Relaxed point defects in La2Pd2O7 (Fd-3m)

Each is one defect in a periodic cell, named by the atoms that it adds and removes. Nearby atoms may have rearranged, and its site needn't be the most stable one. Unless it was free, the lattice is the bulk crystal's, which may come from another functional.

O in place of one La atom (La15O57Pd16, charge -1, atomic moments summing to 1.8 μB), loosely relaxed in r2SCAN:
88
Lattice="0 10.5084 0 -10.5084 0 0 0 0 10.5084" pbc="T T T"
La -5.263 5.251 0.019
Pd -5.247 10.505 0.004
La -2.513 7.977 0.061
O -1.334 3.964 0.833
O -6.533 9.151 0.825
O -9.285 1.232 1.243
O -6.126 1.293 1.299
O -3.96 3.484 1.324
O -9.199 4.379 1.296
O -7.022 6.54 1.323
O -0.817 6.532 1.347
O -3.886 6.61 1.286
O -1.974 1.415 1.415
O -9.117 8.576 1.388
O -3.996 9.673 1.381
O -6.588 3.906 1.773
O -1.448 9.034 2.013
La -0.031 2.522 2.529
La -8.002 10.42 2.496
Pd -5.287 2.611 2.619
Pd -7.879 5.211 2.618
La -2.615 5.256 2.635
La -5.248 7.88 2.632
Pd -10.495 7.84 2.665
Pd -2.657 10.496 2.671
O -3.961 1.317 3.483
O -9.171 6.535 3.473
O -6.587 1.755 3.915
O -8.737 3.907 3.915
O -4.423 3.929 3.938
O -1.297 3.916 3.922
O -6.559 6.066 3.936
O -6.575 9.207 3.922
O -1.334 0.82 3.972
O -1.294 7.01 3.991
O -9.671 9.148 3.98
O -3.474 9.206 3.994
O -9.197 1.29 4.383
O -3.924 6.574 4.425
Pd -7.879 2.611 5.22
La -10.486 5.233 5.243
La -7.852 7.879 5.248
La -5.268 0.01 5.258
La -2.61 2.63 5.264
Pd -5.241 5.249 5.256
Pd -2.607 7.884 5.298
Pd -10.497 10.5 5.259
O -6.559 3.931 6.081
O -1.282 9.189 6.152
O -0.816 1.34 6.537
O -9.169 3.472 6.548
O -9.153 9.668 6.534
O -7.024 1.32 6.552
O -3.89 1.283 6.613
O -3.924 4.427 6.582
O -9.201 6.595 6.601
O -6.067 6.567 6.573
O -1.751 6.596 6.6
O -3.896 8.746 6.605
O -1.292 3.989 7.023
O -6.523 9.191 7.033
Pd -10.495 2.658 7.845
La -5.245 2.628 7.892
La -7.851 5.243 7.887
Pd -2.606 5.294 7.891
Pd -5.208 7.885 7.891
Pd -7.853 10.497 7.853
La -2.518 0.045 7.975
La -10.425 7.951 7.957
O -9.139 1.361 8.587
O -3.895 6.602 8.743
O -1.472 2.011 9.025
O -8.563 9.054 9.064
O -6.533 0.812 9.159
O -6.578 3.912 9.222
O -9.673 3.973 9.153
O -3.476 3.993 9.215
O -1.282 6.145 9.198
O -6.523 7.017 9.198
O -4.362 9.199 9.207
O -0.877 9.412 9.414
O -3.997 1.375 9.674
O -9.154 6.529 9.668
O -1.714 10.226 10.221
La -8.012 2.481 10.417
Pd -2.657 2.664 10.503
Pd -10.498 5.253 10.506
Pd -7.852 7.846 10.505

O in place of one La atom (La15O57Pd16, charge -3), loosely relaxed in r2SCAN:
88
Lattice="0 10.5084 0 -10.5084 0 0 0 0 10.5084" pbc="T T T"
La -2.504 8.003 0.063
O -1.376 3.96 0.813
O -6.546 9.13 0.813
O -9.454 1.054 1.05
O -6.106 1.268 1.263
O -1.918 1.301 1.299
O -3.977 3.467 1.316
O -9.24 4.401 1.263
O -7.04 6.527 1.313
O -0.848 6.507 1.339
O -3.941 6.569 1.27
O -9.201 8.586 1.308
O -4 9.66 1.339
O -6.58 3.927 1.734
O -8.576 1.934 1.926
O -1.431 9.076 1.91
La -0.194 2.485 2.484
La -8.023 10.316 2.485
Pd -5.311 2.596 2.594
Pd -7.911 5.196 2.594
La -2.66 5.253 2.614
La -5.258 7.85 2.614
Pd -0.021 7.825 2.64
Pd -2.681 10.486 2.64
O -3.978 1.316 3.457
O -9.192 6.529 3.458
O -6.584 1.728 3.922
O -8.779 3.926 3.924
O -4.455 3.918 3.918
O -1.344 3.904 3.904
O -6.589 6.052 3.917
O -6.604 9.165 3.902
O -1.375 0.808 3.96
O -1.335 6.994 3.966
O -9.701 9.131 3.961
O -3.513 9.172 3.964
O -9.24 1.265 4.393
O -3.956 6.552 4.405
Pd -7.911 2.596 5.194
Pd -5.276 5.232 5.23
La -0.011 5.23 5.229
La -7.892 7.852 5.247
La -5.279 10.496 5.227
Pd -0.019 10.488 5.248
La -2.657 2.615 5.251
Pd -2.637 7.87 5.279
O -6.587 3.92 6.058
O -1.327 9.183 6.124
O -7.04 1.316 6.525
O -0.849 1.34 6.506
O -9.189 3.467 6.528
O -3.953 4.415 6.55
O -6.094 6.554 6.55
O -9.169 9.658 6.509
O -3.941 1.274 6.565
O -9.232 6.568 6.566
O -1.777 6.573 6.572
O -3.938 8.731 6.568
O -1.332 3.967 7
O -6.546 9.172 7.002
La -5.256 2.619 7.848
Pd -0.022 2.642 7.824
La -7.889 5.249 7.849
Pd -7.867 10.486 7.826
Pd -2.636 5.28 7.87
Pd -5.229 7.872 7.869
La -2.506 0.06 8
La -10.446 8.003 8.002
O -9.199 1.311 8.575
O -3.94 6.568 8.718
O -6.544 0.808 9.128
O -1.434 1.904 9.072
O -9.7 3.963 9.128
O -8.611 9.092 9.091
O -6.603 3.904 9.167
O -3.512 3.965 9.171
O -1.327 6.12 9.184
O -6.545 6.997 9.169
O -4.389 9.182 9.183
O -1.292 9.215 9.214
O -4.001 1.341 9.65
O -9.168 6.509 9.649
La -8.022 2.485 10.309
Pd -2.682 2.639 10.485
La -5.277 5.231 10.492
Pd -0.02 5.249 10.486
Pd -7.869 7.827 10.486
Pd -5.259 10.488 10.486

O in place of one La atom (La15O57Pd16, charge -2, atomic moments summing to 0.9 μB), loosely relaxed in r2SCAN:
88
Lattice="0 10.5084 0 -10.5084 0 0 0 0 10.5084" pbc="T T T"
La -2.511 7.996 0.045
O -1.376 3.961 0.811
O -6.547 9.131 0.811
O -9.448 1.058 1.054
O -6.106 1.266 1.263
O -1.932 1.325 1.321
O -3.98 3.461 1.308
O -9.242 4.402 1.263
O -7.047 6.527 1.307
O -0.851 6.515 1.331
O -3.937 6.572 1.267
O -9.183 8.574 1.322
O -3.994 9.657 1.331
O -6.581 3.927 1.748
O -8.571 1.936 1.93
O -1.424 9.084 1.924
La -0.18 2.497 2.495
La -8.012 10.326 2.496
Pd -5.311 2.592 2.592
Pd -7.915 5.197 2.593
La -2.662 5.248 2.613
La -5.261 7.847 2.614
Pd -0.022 7.83 2.633
Pd -2.678 10.487 2.633
O -3.978 1.306 3.443
O -9.203 6.53 3.443
O -6.581 1.729 3.927
O -8.779 3.927 3.928
O -4.457 3.914 3.917
O -1.344 3.907 3.909
O -6.594 6.051 3.918
O -6.599 9.166 3.909
O -1.376 0.807 3.959
O -1.334 7.002 3.958
O -9.702 9.132 3.96
O -3.506 9.175 3.958
O -9.243 1.265 4.394
O -3.956 6.552 4.4
Pd -7.915 2.593 5.196
Pd -5.276 5.232 5.231
La -0.014 5.233 5.23
La -7.891 7.852 5.247
La -5.275 10.496 5.231
Pd -0.022 10.486 5.247
La -2.659 2.614 5.251
Pd -2.639 7.869 5.276
O -6.59 3.918 6.057
O -1.33 9.179 6.124
O -7.047 1.31 6.529
O -0.852 1.333 6.509
O -9.197 3.46 6.53
O -3.952 4.411 6.549
O -6.098 6.556 6.549
O -9.175 9.656 6.509
O -3.94 1.273 6.566
O -9.233 6.569 6.566
O -1.778 6.568 6.565
O -3.941 8.729 6.565
O -1.327 3.96 7.015
O -6.549 9.181 7.016
La -5.255 2.621 7.848
Pd -0.022 2.633 7.826
Pd -7.875 10.486 7.827
La -7.886 5.249 7.851
Pd -2.637 5.279 7.867
Pd -5.23 7.871 7.867
La -2.518 0.042 7.993
La -10.466 7.993 7.993
O -9.186 1.322 8.559
O -3.94 6.569 8.708
O -6.55 0.804 9.133
O -1.446 1.918 9.06
O -9.705 3.957 9.133
O -8.592 9.066 9.064
O -6.6 3.905 9.169
O -3.507 3.965 9.175
O -1.328 6.119 9.181
O -6.544 7.001 9.174
O -4.389 9.179 9.181
O -1.265 9.245 9.245
O -3.999 1.337 9.649
O -9.171 6.51 9.648
La -8.009 2.499 10.326
Pd -2.681 2.637 10.485
La -5.275 5.233 10.491
Pd -0.02 5.251 10.486
Pd -7.871 7.827 10.484
Pd -5.258 10.487 10.485

O in place of one Pd atom (La16O57Pd15, charge -2), loosely relaxed in r2SCAN:
88
Lattice="0 10.5084 0 -10.5084 0 0 0 0 10.5084" pbc="T T T"
Pd -2.615 2.644 0.052
La -5.254 5.227 0.061
O -6.575 9.196 0.844
O -1.324 3.971 0.865
O -6.125 1.314 1.246
O -7.092 6.542 1.227
O -9.205 1.323 1.31
O -1.762 1.308 1.316
O -9.238 4.359 1.282
O -3.947 6.558 1.313
O -0.862 6.571 1.337
O -9.249 8.744 1.269
O -3.954 9.683 1.336
O -3.912 3.468 1.434
O -6.596 3.946 1.773
O -1.337 9.213 1.791
Pd -2.635 0.018 2.639
Pd -5.315 2.561 2.614
La -0.029 2.638 2.623
Pd -7.946 5.323 2.572
Pd -0.02 7.906 2.623
La -7.922 10.45 2.6
La -2.61 5.367 2.72
La -5.252 7.826 2.724
O -9.292 6.542 3.418
O -3.948 1.327 3.468
O -6.762 6.346 3.757
O -6.657 1.683 3.861
O -8.751 3.943 3.919
O -9.681 9.196 3.944
O -1.336 0.843 3.968
O -1.341 3.945 3.965
O -1.23 7.074 3.996
O -6.567 9.251 3.951
O -3.457 9.27 3.981
O -4.67 3.695 4.143
O -3.802 6.669 4.246
O -9.269 1.312 4.391
O -5.766 4.432 4.753
La -5.263 0.043 5.247
Pd -7.903 2.564 5.205
Pd -2.611 7.901 5.22
La -10.452 5.228 5.259
La -7.79 7.829 5.272
Pd -0.01 10.507 5.272
La -2.564 2.668 5.397
O -6.373 3.725 5.831
O -1.31 9.212 6.161
O -1.784 6.534 6.545
O -3.98 8.718 6.537
O -7.034 1.339 6.574
O -3.929 1.288 6.587
O -0.812 1.328 6.597
O -9.08 3.474 6.608
O -9.206 6.561 6.571
O -9.178 9.682 6.562
O -3.772 4.186 6.744
O -6.277 6.67 6.719
O -1.186 4.002 7.089
O -6.533 9.274 7.067
Pd -7.875 0.02 7.881
Pd -10.465 2.648 7.905
La -5.128 2.67 7.945
Pd -2.589 5.222 7.929
La -7.802 5.371 7.918
Pd -5.297 7.901 7.908
La -0.025 7.882 7.851
La -2.65 10.443 7.87
O -9.197 1.311 8.748
O -3.97 6.536 8.726
O -6.55 0.844 9.183
O -1.332 1.822 9.185
O -6.553 3.944 9.176
O -9.659 3.973 9.197
O -1.301 6.185 9.218
O -8.731 9.209 9.175
O -4.352 9.21 9.21
O -1.311 9.191 9.212
O -3.435 4 9.33
O -6.52 7.076 9.292
O -9.185 6.574 9.649
O -3.923 1.327 9.693
La -0.018 0.021 10.493
La -7.894 2.64 10.491
Pd -0.015 5.267 10.506
Pd -7.896 7.907 10.5
La -2.665 7.879 10.506
Pd -5.247 10.504 10.506

O in place of one Pd atom (La16O57Pd15, charge -4), loosely relaxed in r2SCAN:
88
Lattice="0 10.5084 0 -10.5084 0 0 0 0 10.5084" pbc="T T T"
Pd -2.641 2.642 0.025
Pd -0.023 5.256 0.017
Pd -7.904 7.884 0.017
La -0.001 10.504 0.025
La -5.318 5.255 0.226
O -1.371 3.975 0.869
O -6.566 9.185 0.851
O -6.161 1.241 1.308
O -9.21 1.319 1.334
O -1.763 1.308 1.31
O -3.988 3.419 1.332
O -9.277 4.341 1.29
O -7.148 6.581 1.314
O -3.816 6.608 1.281
O -9.207 8.738 1.325
O -3.852 9.694 1.264
O -0.82 6.548 1.367
O -6.712 3.759 1.782
O -1.272 9.19 1.808
Pd -2.585 0.003 2.635
Pd -5.242 2.524 2.65
La -0.052 2.672 2.61
Pd -7.963 5.188 2.577
La -5.104 8.04 2.616
La -7.913 0.004 2.683
Pd -10.489 7.871 2.656
O -5.409 5.755 2.86
La -2.958 5.259 2.959
O -3.984 1.184 3.446
O -9.159 6.557 3.482
O -6.519 5.833 3.758
O -1.306 0.833 3.968
O -6.583 1.721 3.993
O -4.293 3.599 3.999
O -8.782 3.915 3.97
O -1.321 3.966 3.965
O -1.264 7.069 3.998
O -9.649 9.163 3.986
O -6.561 9.198 3.968
O -3.408 9.316 4.021
O -9.226 1.294 4.364
O -3.886 6.861 4.387
La -5.283 0.026 5.321
Pd -7.93 2.595 5.324
La -2.62 2.627 5.309
La -0.005 5.274 5.255
La -7.712 7.765 5.295
Pd -2.579 7.962 5.273
Pd -10.483 10.5 5.279
O -1.25 9.24 6.219
O -6.753 3.858 6.267
O -9.112 9.651 6.528
O -7.058 1.286 6.59
O -3.958 1.303 6.623
O -0.817 1.303 6.604
O -9.272 3.447 6.562
O -9.182 6.571 6.555
O -1.773 6.569 6.576
O -3.944 8.753 6.604
O -3.757 4.288 6.657
O -6.253 6.676 6.723
O -1.235 3.977 7.091
O -6.539 9.243 7.094
La -5.221 2.846 7.775
La -2.658 0.002 7.939
Pd -0.003 2.626 7.911
Pd -2.596 5.224 7.925
La -7.811 5.263 7.874
La -10.482 7.905 7.851
Pd -5.285 7.892 7.946
Pd -7.88 10.505 7.899
O -9.222 1.28 8.738
O -3.971 6.527 8.748
O -6.564 0.831 9.197
O -1.323 1.792 9.227
O -9.678 3.937 9.208
O -1.252 6.162 9.192
O -8.738 9.2 9.195
O -4.341 9.194 9.235
O -1.271 9.213 9.196
O -6.537 3.98 9.286
O -3.464 3.994 9.294
O -6.534 7.043 9.305
O -3.967 1.347 9.67
O -9.196 6.568 9.684
La -7.868 2.575 10.471
La -2.55 7.789 10.47
Pd -5.25 10.505 10.503

O in place of one Pd atom (La16O57Pd15, charge -1, atomic moments summing to 0.9 μB), loosely relaxed in r2SCAN:
88
Lattice="0 10.5084 0 -10.5084 0 0 0 0 10.5084" pbc="T T T"
Pd -2.614 2.647 0.049
Pd -0.008 5.275 0.001
La -5.266 5.24 0.05
O -6.566 9.195 0.842
O -1.321 3.971 0.866
O -9.204 1.325 1.31
O -6.117 1.304 1.252
O -1.761 1.307 1.312
O -9.227 4.378 1.288
O -7.08 6.568 1.285
O -3.949 6.564 1.306
O -0.857 6.568 1.34
O -9.245 8.741 1.272
O -3.935 9.682 1.324
O -3.919 3.473 1.433
O -6.605 3.924 1.765
O -1.334 9.203 1.802
Pd -2.625 0.024 2.639
Pd -5.319 2.558 2.609
La -0.048 2.617 2.623
Pd -7.955 5.258 2.562
Pd -0.012 7.898 2.627
La -7.932 10.437 2.59
La -2.62 5.355 2.714
La -5.162 7.923 2.688
O -9.234 6.568 3.429
O -3.945 1.341 3.467
O -6.772 6.228 3.76
O -6.662 1.677 3.855
O -8.76 3.922 3.907
O -6.572 9.205 3.949
O -1.336 0.843 3.973
O -1.341 3.946 3.962
O -1.235 7.065 3.99
O -9.684 9.194 3.954
O -3.456 9.283 3.983
O -4.692 3.726 4.147
O -3.832 6.681 4.229
O -9.266 1.304 4.399
O -5.717 4.477 4.797
La -5.264 0.057 5.249
Pd -7.906 2.56 5.196
Pd -2.618 7.899 5.221
La -10.462 5.243 5.251
Pd -0.018 10.506 5.278
La -2.562 2.671 5.398
La -7.831 7.934 5.366
O -6.368 3.736 5.815
O -1.311 9.201 6.163
O -1.798 6.529 6.54
O -3.99 8.716 6.527
O -7.04 1.348 6.574
O -3.934 1.29 6.582
O -0.82 1.324 6.601
O -9.082 3.476 6.597
O -9.211 6.568 6.569
O -9.193 9.687 6.584
O -3.783 4.204 6.734
O -6.292 6.683 6.688
O -1.188 4.001 7.082
O -6.531 9.287 7.071
Pd -7.876 0.026 7.894
Pd -10.467 2.649 7.903
Pd -2.592 5.218 7.925
La -7.805 5.356 7.901
Pd -5.295 7.898 7.9
La -0.037 7.864 7.867
La -2.654 10.448 7.866
La -5.126 2.672 7.95
O -3.975 6.53 8.713
O -9.202 1.309 8.752
O -6.544 0.843 9.185
O -1.332 1.824 9.185
O -6.558 3.945 9.175
O -9.657 3.972 9.198
O -1.294 6.171 9.223
O -8.723 9.201 9.18
O -4.352 9.199 9.208
O -1.312 9.194 9.209
O -3.442 3.999 9.328
O -6.526 7.067 9.285
O -3.916 1.323 9.688
O -9.178 6.57 9.654
La -0.018 0.018 10.497
La -7.891 2.621 10.472
Pd -7.89 7.899 10.507
La -2.648 7.862 10.487
Pd -5.239 10.504 10.501

O in place of one Pd atom (La16O57Pd15, charge -3, atomic moments summing to 0.9 μB), loosely relaxed in r2SCAN:
88
Lattice="0 10.5084 0 -10.5084 0 0 0 0 10.5084" pbc="T T T"
Pd -2.643 2.64 0.021
Pd -0.023 5.259 0.019
Pd -7.881 7.871 0.031
Pd -5.244 10.504 0.001
La -0.009 10.489 0.028
La -5.321 5.247 0.16
O -1.377 3.979 0.872
O -6.539 9.167 0.862
O -6.156 1.238 1.309
O -9.204 1.303 1.334
O -1.765 1.307 1.31
O -3.99 3.442 1.312
O -9.282 4.343 1.294
O -3.884 6.611 1.284
O -9.199 8.731 1.327
O -3.881 9.694 1.302
O -0.837 6.546 1.374
O -7.097 6.563 1.354
O -6.716 3.773 1.758
O -1.294 9.181 1.82
Pd -2.592 0.019 2.643
Pd -5.258 2.542 2.61
La -0.045 2.629 2.636
Pd -7.98 5.175 2.58
Pd -10.486 7.874 2.659
La -5.073 8.013 2.66
La -7.892 10.489 2.666
La -2.783 5.303 2.816
O -5.445 5.585 3.135
O -3.948 1.269 3.457
O -9.145 6.564 3.489
O -6.585 5.819 3.831
O -4.375 3.723 3.904
O -1.318 0.845 3.982
O -6.573 1.731 3.976
O -8.783 3.899 3.961
O -1.321 3.967 3.957
O -1.239 7.065 4.002
O -9.655 9.17 3.988
O -6.538 9.173 3.962
O -3.409 9.318 4.021
O -9.224 1.276 4.359
O -3.814 6.806 4.352
Pd -10.495 0 5.285
La -5.262 0.038 5.301
Pd -7.924 2.581 5.319
La -2.645 2.696 5.33
La -10.49 5.265 5.262
Pd -2.566 7.95 5.271
La -7.776 7.865 5.351
O -6.711 3.84 6.221
O -1.251 9.243 6.229
O -7.056 1.282 6.59
O -3.941 1.311 6.594
O -0.836 1.337 6.58
O -9.249 3.446 6.568
O -9.195 6.574 6.563
O -1.775 6.561 6.574
O -3.945 8.743 6.588
O -9.135 9.662 6.558
O -3.793 4.297 6.668
O -6.241 6.702 6.679
O -1.24 3.98 7.086
O -6.524 9.269 7.094
La -5.228 2.791 7.793
La -7.786 5.266 7.819
La -2.644 0.006 7.913
Pd -0.003 2.627 7.907
Pd -2.603 5.221 7.925
La -10.493 7.877 7.883
Pd -5.286 7.899 7.932
Pd -7.877 10.506 7.911
O -9.233 1.271 8.741
O -3.987 6.519 8.735
O -6.559 0.833 9.2
O -1.323 1.797 9.223
O -9.68 3.945 9.203
O -1.274 6.162 9.212
O -8.717 9.183 9.213
O -4.341 9.201 9.233
O -1.287 9.208 9.201
O -6.554 3.966 9.259
O -3.469 3.988 9.288
O -6.537 7.039 9.288
O -3.964 1.344 9.669
O -9.178 6.553 9.694
La -7.895 2.581 10.457
La -2.597 7.816 10.454

La in place of one O atom (La17O55Pd16, charge +1), loosely relaxed in r2SCAN:
88
Lattice="0 10.5084 0 -10.5084 0 0 0 0 10.5084" pbc="T T T"
La -5.317 5.254 0.013
Pd -7.869 7.916 0.039
La -2.514 7.775 0.09
La -0.009 10.485 0.051
O -1.285 3.987 0.822
O -6.479 9.437 0.901
La -4.713 1.081 1.245
O -9.13 1.32 1.309
O -1.823 1.282 1.336
O -4.044 3.542 1.278
O -3.944 6.51 1.344
O -7.043 6.594 1.321
O -9.34 4.472 1.352
O -0.805 6.517 1.398
O -9.141 8.713 1.373
O -6.913 3.75 1.54
O -3.73 9.525 1.5
O -1.159 9.135 1.834
La -0.012 2.611 2.626
Pd -7.935 5.222 2.568
La -5.199 7.889 2.623
La -2.655 5.187 2.679
Pd -10.45 7.823 2.663
Pd -2.45 10.335 2.801
La -8.038 10.483 2.753
Pd -5.542 3.347 2.871
O -3.838 1.09 3.49
O -9.133 6.54 3.521
O -6.464 6.001 3.838
O -6.593 1.923 3.914
O -8.761 3.925 3.911
O -1.28 6.993 3.948
O -6.534 9.236 3.94
O -1.205 0.807 4.016
O -1.298 3.894 3.952
O -9.645 9.164 3.968
O -3.395 9.123 4.058
O -4.224 3.836 4.235
O -9.202 1.318 4.449
O -3.889 6.544 4.444
La -7.845 7.768 5.139
La -5.231 0.052 5.248
La -2.537 2.518 5.298
Pd -7.905 2.648 5.256
Pd -5.191 5.245 5.304
La -0.003 5.23 5.27
Pd -2.559 7.827 5.298
Pd -10.457 10.47 5.316
O -6.569 3.958 6.111
O -1.272 9.17 6.149
O -9.176 6.595 6.536
O -6.114 6.654 6.46
O -9.045 9.595 6.504
O -0.83 1.223 6.64
O -3.927 1.287 6.623
O -7.084 1.354 6.559
O -9.207 3.484 6.572
O -1.727 6.539 6.59
O -3.873 8.651 6.59
O -3.966 4.411 6.673
O -1.33 3.937 6.979
O -6.155 9.609 7.475
Pd -0.058 2.653 7.823
La -7.807 5.328 7.817
Pd -7.993 0.111 7.877
La -5.292 2.623 7.888
Pd -2.595 5.238 7.865
Pd -5.141 7.752 7.87
La -10.459 7.92 7.875
La -2.692 10.429 7.969
O -9.42 1.26 8.647
O -3.983 6.372 8.688
O -9.775 4.104 9.048
O -1.296 1.829 9.2
O -6.607 3.937 9.175
O -3.433 3.97 9.169
O -1.293 6.138 9.17
O -6.567 7.019 9.176
O -8.767 9.244 9.22
O -1.306 9.177 9.238
O -6.958 1.036 9.345
O -4.292 8.775 9.319
Pd -5.846 9.936 9.534
O -3.884 1.424 9.636
O -9.16 6.613 9.695
La -8.261 2.809 10.3
Pd -2.546 2.742 10.414
Pd -0.021 5.325 10.505

La in place of one O atom (La17O55Pd16, charge +5), loosely relaxed in r2SCAN:
88
Lattice="0 10.5084 0 -10.5084 0 0 0 0 10.5084" pbc="T T T"
La -2.541 7.88 0.026
O -6.568 9.269 0.678
O -1.253 3.911 0.807
O -3.912 9.705 1.217
O -1.672 1.318 1.308
O -3.954 3.573 1.259
O -9.185 4.44 1.289
O -7.048 6.592 1.326
O -3.917 6.591 1.323
O -0.827 6.554 1.277
O -9.248 8.638 1.293
O -8.907 1.247 1.379
O -6.543 4.029 1.811
O -1.236 9.217 1.824
La -5.566 0.406 2.217
Pd -2.514 0.004 2.623
La -10.424 2.661 2.612
La -2.519 5.232 2.555
Pd -7.914 5.26 2.626
Pd -0.058 7.783 2.648
La -5.281 7.614 2.744
Pd -5.212 3.035 2.762
La -8.555 10.191 2.942
O -3.912 1.407 3.431
O -9.206 6.534 3.464
O -6.523 9.393 3.742
O -1.237 0.802 3.918
O -6.567 1.946 3.867
O -8.736 3.95 3.946
O -1.269 3.903 3.907
O -1.376 6.985 3.917
O -3.49 9.232 3.899
O -6.61 6.053 4.004
O -4.267 4.081 4.076
O -9.901 8.918 4.215
O -9.247 1.33 4.497
O -3.937 6.571 4.457
Pd -7.884 2.645 5.26
La -2.542 2.599 5.257
Pd -5.234 5.263 5.324
La -0.012 5.261 5.262
La -7.828 7.824 5.31
Pd -2.638 7.882 5.251
Pd -0.058 10.485 5.351
La -5.282 10.396 5.521
O -6.557 3.94 6.107
O -1.377 9.216 6.147
O -7.049 1.3 6.543
O -3.918 1.304 6.546
O -9.154 6.594 6.54
O -0.826 1.348 6.581
O -9.178 3.482 6.566
O -3.903 4.434 6.585
O -6.089 6.542 6.591
O -1.778 6.581 6.552
O -3.941 8.677 6.557
O -9.206 9.669 6.599
O -1.289 3.955 7.037
O -6.611 9.131 7.078
La -5.206 2.707 7.831
Pd -7.915 0 7.873
La -2.52 0.071 7.9
Pd -10.494 2.659 7.86
La -7.881 5.263 7.871
Pd -2.589 5.262 7.874
Pd -5.234 7.812 7.869
La -0.012 7.872 7.874
O -9.185 1.335 8.693
O -3.905 6.549 8.698
O -6.543 0.818 9.103
O -4.268 9.059 9.051
O -1.253 1.821 9.224
O -6.562 3.916 9.22
O -3.403 3.948 9.192
O -9.678 3.982 9.153
O -1.291 6.1 9.181
O -6.558 7.03 9.193
O -8.736 9.189 9.184
O -1.269 9.228 9.229
O -3.952 1.368 9.561
O -9.178 6.568 9.651
Pd -5.212 10.375 10.097
La -8.054 2.741 10.392
La -5.21 5.307 10.429
La -10.425 0.014 10.473
Pd -2.565 2.636 10.5
Pd -10.495 5.275 10.475
Pd -7.884 7.876 10.488

La in place of one O atom (La17O55Pd16, charge +2, atomic moments summing to 0.9 μB), loosely relaxed in r2SCAN:
88
Lattice="0 10.5084 0 -10.5084 0 0 0 0 10.5084" pbc="T T T"
La -5.289 5.245 0.043
Pd -10.505 5.309 0.012
La -2.51 7.767 0.045
La -10.495 10.501 0.035
Pd -7.88 7.894 0.06
O -1.29 3.983 0.847
O -6.495 9.39 0.874
La -4.726 0.837 0.955
O -9.115 1.332 1.332
O -1.804 1.266 1.3
O -4.034 3.422 1.263
O -3.932 6.524 1.337
O -9.263 4.467 1.366
O -7.03 6.6 1.354
O -0.794 6.553 1.376
O -9.166 8.714 1.369
O -3.692 9.467 1.486
O -6.674 3.886 1.806
O -1.167 9.207 1.886
La -0.023 2.618 2.639
Pd -7.899 5.252 2.64
La -5.201 7.876 2.646
La -2.616 5.236 2.658
Pd -10.472 7.848 2.682
Pd -5.364 2.798 2.814
Pd -2.483 10.407 2.774
La -8.069 10.452 2.773
O -4.031 1.217 3.444
O -9.159 6.559 3.515
O -6.647 1.796 3.932
O -8.75 3.941 3.929
O -6.509 6.062 3.898
O -6.552 9.213 3.936
O -1.281 0.865 4.028
O -1.31 3.912 3.956
O -1.293 7.011 3.953
O -9.678 9.171 3.997
O -4.272 4.03 4.081
O -3.394 9.212 4.078
O -9.238 1.343 4.45
O -3.921 6.609 4.437
La -7.87 7.795 5.174
La -5.258 -0.001 5.284
La -2.61 2.61 5.297
Pd -7.915 2.657 5.26
La -0.003 5.239 5.28
Pd -5.222 5.286 5.28
Pd -2.572 7.855 5.294
Pd -10.494 10.505 5.313
O -6.553 3.952 6.086
O -1.267 9.172 6.147
O -6.133 6.638 6.486
O -9.087 9.644 6.508
O -3.95 1.303 6.588
O -0.85 1.276 6.619
O -7.101 1.368 6.572
O -9.184 3.505 6.573
O -3.967 4.419 6.63
O -1.743 6.548 6.578
O -9.171 6.584 6.565
O -3.886 8.65 6.586
O -1.321 3.942 6.981
O -6.203 9.574 7.45
Pd -0.039 2.666 7.828
La -7.799 5.309 7.845
Pd -8.015 0.131 7.875
La -5.297 2.632 7.883
Pd -2.594 5.232 7.858
Pd -5.135 7.724 7.864
La -10.464 7.91 7.889
La -2.641 10.446 7.896
O -9.386 1.31 8.674
O -3.964 6.37 8.696
O -9.735 4.062 9.094
O -1.253 1.846 9.202
O -6.586 3.927 9.225
O -3.423 3.976 9.188
O -1.273 6.107 9.168
O -6.55 6.992 9.204
O -8.775 9.231 9.215
O -1.303 9.199 9.234
O -4.284 8.777 9.284
O -6.945 1.032 9.355
O -3.81 1.42 9.53
Pd -5.936 9.827 9.483
O -9.152 6.592 9.704
Pd -2.532 2.72 10.422
La -8.196 2.823 10.383
